Relaxed surfaces of HgTe3Mg2 (P3m1)

Miller indices refer to the conventional cell with roughly a = 4.6 Å, c = 11.2 Å. A slab's termination, or an adsorbate's site, needn't be the most stable one. Unless it was free, the lattice is the bulk crystal's, which may come from another functional.

A (01-14) slab (5 Hg, 10 Mg and 15 Te atoms), relaxed in r2SCAN+rVV10 with the first 6 atoms held:
30
Lattice="4.5849 0 0 0 19.4085 0 0 0 23.5195" pbc="T T F"
Te 0 8.125 11.724
Te 0 1.606 11.794
Hg 2.292 3.249 11.758
Mg 2.292 9.708 11.773
Te 0 14.566 11.764
Mg 2.292 16.162 11.795
Te 0 1.531 6.932
Te 0 14.355 7.019
Te 0 7.975 7.059
Mg 2.292 9.267 7.745
Mg 2.292 2.764 7.754
Hg 2.292 15.667 7.834
Hg 0 0.107 9.325
Mg 0 6.507 9.407
Mg 0 12.97 9.428
Te 2.292 4.91 9.457
Te 2.292 11.364 9.517
Te 2.292 17.83 9.561
Te 2.292 4.942 14.041
Te 2.292 11.411 13.971
Te 2.292 17.826 14.037
Mg 0 0.022 14.145
Mg 0 13.012 14.14
Hg 0 6.627 14.169
Mg 2.292 2.798 15.748
Hg 2.292 9.312 15.778
Mg 2.292 15.748 15.834
Te 0 1.519 16.461
Te 0 14.446 16.5
Te 0 8.009 16.611

A (11-20) slab (5 Hg, 10 Mg and 15 Te atoms), relaxed in r2SCAN+rVV10:
30
Lattice="7.9413 0 0 0 11.1549 0 0 0 23.4898" pbc="T T F"
Te 1.299 10.225 6.859
Te 3.936 2.87 6.989
Te 6.593 6.522 7.019
Hg 3.661 0.228 7.721
Mg 6.36 3.899 7.711
Mg 1.037 7.631 7.703
Hg 0.163 10.975 9.296
Mg 2.752 3.627 9.377
Mg 5.403 7.315 9.385
Te 0.121 2.695 9.479
Te 2.747 6.435 9.475
Te 5.397 10.108 9.472
Te 4.045 2.797 11.745
Mg 6.731 3.608 11.745
Te 6.689 6.431 11.745
Mg 1.41 7.327 11.745
Te 1.38 10.126 11.745
Hg 4.043 11.109 11.745
Te 0.121 2.695 14.011
Te 2.747 6.435 14.015
Te 5.397 10.108 14.018
Mg 2.752 3.627 14.113
Mg 5.403 7.315 14.105
Hg 0.163 10.975 14.194
Hg 3.661 0.228 15.769
Mg 6.36 3.899 15.779
Mg 1.037 7.631 15.787
Te 3.936 2.87 16.501
Te 6.593 6.522 16.471
Te 1.299 10.225 16.631

A (01-13) slab (5 Hg, 10 Mg and 15 Te atoms), relaxed in r2SCAN+rVV10 with the first 10 atoms held:
30
Lattice="4.5849 0 0 -2.2924 16.3195 0 0 0 27.2198" pbc="T T F"
Te 2.292 4.832 11.648
Mg 0 6.393 11.918
Te 2.292 11.205 12.588
Mg 0 12.78 12.842
Te 0 1.266 13.519
Hg 2.292 2.898 13.714
Te 0 7.731 14.362
Mg 2.292 9.291 14.632
Te 0 14.103 15.302
Mg 2.292 15.679 15.556
Te 2.292 5.406 7.053
Mg 0 6.525 7.917
Te 2.292 11.757 7.91
Te 0 1.981 8.661
Hg 0 12.914 8.944
Mg 2.292 3.483 9.088
Te 0 8.383 9.976
Mg 2.292 9.974 10.024
Hg 0 0.194 10.668
Te 0 14.811 10.966
Te 2.292 4.381 16.211
Hg 0 6.052 16.627
Te 2.292 10.657 17.062
Mg 2.292 2.03 17.44
Mg 0 12.208 17.387
Te 0 0.668 18.115
Hg 2.292 8.375 18.628
Te 0 6.974 19.281
Mg 2.292 14.557 19.44
Te 0 13.244 19.977

A (10-12) slab (10 Hg, 20 Mg and 30 Te atoms), relaxed in r2SCAN+rVV10 with the first 30 atoms held:
60
Lattice="9.1698 0 0 4.5849 13.6929 0 0 0 30.5195" pbc="T T F"
Te 2.292 0.079 12.034
Te 6.877 0.079 12.034
Te 6.877 9.237 12.013
Te 11.462 9.237 12.013
Te 2.292 4.603 12.062
Te 6.877 4.603 12.062
Mg 4.585 0.12 13.629
Mg 9.17 0.12 13.629
Mg 4.585 4.663 13.645
Mg 9.17 4.663 13.645
Hg 4.585 9.212 13.655
Hg 9.17 9.212 13.655
Te 4.585 11.54 15.248
Te 9.17 11.54 15.248
Te 4.585 2.382 15.269
Te 9.17 2.382 15.269
Te 4.585 6.906 15.297
Te 9.17 6.906 15.297
Mg 2.292 2.423 16.864
Mg 6.877 2.423 16.864
Mg 6.877 6.965 16.879
Mg 11.462 6.965 16.879
Hg 6.877 11.515 16.89
Hg 11.462 11.515 16.89
Te 2.292 0.15 18.482
Te 6.877 0.15 18.482
Te 2.292 4.685 18.503
Te 6.877 4.685 18.503
Te 6.877 9.209 18.532
Te 11.462 9.209 18.532
Hg 9.17 4.651 8.511
Te 4.583 6.756 8.611
Te 9.171 2.023 8.735
Te 9.169 7.29 8.673
Te 4.585 2.511 8.827
Te 9.17 11.325 8.848
Te 4.585 11.538 8.808
Mg 4.586 0.082 9.88
Mg 4.584 9.099 9.927
Mg 2.274 2.435 10.336
Mg 6.897 2.434 10.337
Hg 2.308 6.784 10.258
Hg 6.859 6.782 10.256
Mg 6.857 11.487 10.335
Mg 11.483 11.486 10.335
Mg 4.659 4.672 20.164
Mg 9.096 4.672 20.164
Mg 4.602 9.251 20.206
Mg 9.153 9.252 20.207
Hg 4.731 0.106 20.291
Hg 9.018 0.1 20.295
Mg 6.879 11.783 20.649
Mg 11.462 6.929 20.686
Te 4.735 6.942 21.717
Te 9.019 6.942 21.717
Te 4.252 2.444 21.846
Te 9.502 2.441 21.845
Te 4.493 11.473 21.837
Te 9.266 11.476 21.834
Hg 6.877 2.497 22.031
